Relaxed structures: F-43m ZnS(110) on Fm-3m BaO(100)

3 cells of ZnS(110) on 4 of BaO(100), with [001] along [001]; the film is strained by +2.7% and −3.2% in the plane and −0.4% along its normal. The learned potential PET-MAD placed the film on the substrate, for up to three pairs of terminations. DFT then relaxed up to 6 Å on each side of the interface, with the rest of the substrate held and the rest of the film rigid, and the same atoms of each slab alone.

The interface (28 Ba, 28 O, 30 S and 30 Zn atoms), relaxed in r2SCAN+rVV10:
116
Lattice="3.9007 3.9007 0 -7.8013 7.8013 0 0 0 50.4" pbc="T T F"
Ba -0.001 3.9 6.878
Ba 3.9 3.899 6.878
Ba -3.901 7.8 6.878
Ba -0.001 7.8 6.878
O -1.955 5.843 7.016
O 1.946 5.843 7.016
O -5.856 9.743 7.016
O -1.955 9.743 7.016
O -0.007 3.905 9.55
O 3.893 3.905 9.55
O -3.908 7.806 9.55
O -0.007 7.806 9.55
Ba -1.947 1.954 9.608
Ba 1.953 1.954 9.608
Ba -5.848 5.855 9.608
Ba -1.947 5.855 9.608
Ba 0 0 12.388
O -1.95 1.95 12.388
O 1.95 1.95 12.388
Ba -3.901 3.901 12.388
Ba 0 3.901 12.388
O -5.851 5.851 12.388
O -1.95 5.851 12.388
Ba -3.901 7.801 12.388
O 0 0 15.146
Ba -1.95 1.95 15.146
Ba 1.95 1.95 15.146
O -3.901 3.901 15.146
O 0 3.901 15.146
Ba -5.851 5.851 15.146
Ba -1.95 5.851 15.146
O -3.901 7.801 15.146
Ba 0 0 17.904
O -1.95 1.95 17.904
O 1.95 1.95 17.904
Ba -3.901 3.901 17.904
Ba 0 3.901 17.904
O -5.851 5.851 17.904
O -1.95 5.851 17.904
Ba -3.901 7.801 17.904
Ba 1.942 5.84 20.642
O -0.026 3.868 20.671
O -3.946 3.971 20.747
Ba -1.957 5.848 20.675
Ba -5.85 9.744 20.678
Ba -1.967 9.734 20.667
O -7.729 7.756 20.75
O -3.94 7.756 20.794
O 1.898 5.784 23.193
O -1.823 5.935 23.163
O -5.727 9.847 23.168
Ba 0.001 3.903 23.419
Ba 0.062 7.703 23.447
Ba 3.808 3.959 23.453
Ba -3.931 7.772 23.591
O -2.124 9.547 24.092
Zn -5.781 5.877 25.972
S -3.47 5.574 26.31
S -6.078 8.186 26.314
S -0.893 2.955 26.43
Zn -0.322 0.871 27.021
Zn -2.979 3.528 27.014
S -2.812 8.838 28.086
Zn -2.664 6.553 28.22
Zn -5.096 8.987 28.224
Zn 0.056 3.905 28.314
S 2.321 3.512 28.371
S -0.337 6.171 28.367
Zn -1.954 9.695 30.096
Zn -0.585 0.626 30.231
S -0.931 2.919 30.193
Zn -3.224 3.263 30.229
S -3.535 5.552 30.16
S -6.098 8.114 30.161
S 2.323 3.571 32.068
Zn 0.028 3.877 32.068
S -0.278 6.171 32.068
Zn -2.573 6.477 32.068
S -2.878 8.772 32.068
Zn -5.173 9.078 32.068
Zn -0.623 0.626 33.96
S -0.928 2.921 33.96
Zn -3.223 3.226 33.96
S -3.528 5.521 33.96
Zn -5.823 5.827 33.96
S -6.129 8.122 33.96
S 2.323 3.571 35.852
Zn 0.028 3.877 35.852
S -0.278 6.171 35.852
Zn -2.573 6.477 35.852
S -2.878 8.772 35.852
Zn -5.173 9.078 35.852
Zn -0.623 0.626 37.744
S -0.928 2.921 37.744
Zn -3.223 3.226 37.744
S -3.528 5.521 37.744
Zn -5.823 5.827 37.744
S -6.129 8.122 37.744
Zn 0.037 3.882 39.605
Zn -2.564 6.483 39.605
Zn -5.164 9.083 39.605
S 2.337 3.582 39.656
S -0.263 6.183 39.656
S -2.863 8.783 39.656
S -0.927 2.918 41.502
S -3.528 5.518 41.502
S -6.128 8.119 41.502
Zn 3.274 4.519 41.615
Zn 0.673 7.119 41.615
Zn -1.927 9.72 41.615
Zn 0.298 4.143 42.953
Zn -2.302 6.744 42.953
Zn -4.902 9.344 42.953
S 2.388 3.631 43.543
S -0.213 6.232 43.543
S -2.813 8.832 43.543

The strained slab of F-43m ZnS(110) alone (30 S and 30 Zn atoms), relaxed in r2SCAN+rVV10:
60
Lattice="3.9007 3.9007 0 -7.8013 7.8013 0 0 0 30.72" pbc="T T F"
S -0.875 2.971 6.723
S -3.475 5.572 6.722
S -6.075 8.172 6.722
Zn -0.362 0.884 7.312
Zn -2.963 3.485 7.312
Zn -5.563 6.085 7.312
Zn 0.012 3.86 8.651
Zn -2.588 6.46 8.651
Zn -5.189 9.06 8.651
S 2.311 3.558 8.766
S -0.289 6.159 8.766
S -2.89 8.758 8.766
S -0.924 2.923 10.611
S -3.525 5.524 10.612
S -6.125 8.124 10.611
Zn 3.276 4.524 10.661
Zn 0.676 7.124 10.661
Zn -1.925 9.724 10.661
S 2.308 3.558 12.523
Zn 0.013 3.864 12.523
S -0.292 6.159 12.523
Zn -2.587 6.465 12.523
S -2.893 8.759 12.523
Zn -5.188 9.065 12.523
S -0.942 2.908 14.415
Zn 3.264 4.514 14.415
S -3.543 5.509 14.415
Zn 0.663 7.115 14.415
S -6.143 8.109 14.415
Zn -1.937 9.715 14.415
S 2.308 3.558 16.307
Zn 0.013 3.864 16.307
S -0.292 6.159 16.307
Zn -2.587 6.465 16.307
S -2.893 8.759 16.307
Zn -5.188 9.065 16.307
S -0.942 2.908 18.2
Zn 3.264 4.514 18.199
S -3.543 5.509 18.2
Zn 0.663 7.115 18.199
S -6.143 8.109 18.2
Zn -1.937 9.715 18.199
S 2.323 3.57 20.111
Zn 0.023 3.87 20.06
S -0.277 6.17 20.111
Zn -2.578 6.471 20.06
S -2.878 8.771 20.111
Zn -5.178 9.071 20.06
S -0.942 2.905 21.957
S -3.542 5.506 21.957
S -6.143 8.106 21.957
Zn 3.26 4.507 22.07
Zn 0.659 7.107 22.07
Zn -1.941 9.707 22.07
Zn 0.284 4.131 23.408
Zn -2.316 6.731 23.408
Zn -4.917 9.332 23.408
S 2.374 3.619 23.998
S -0.227 6.219 23.998
S -2.827 8.82 23.998
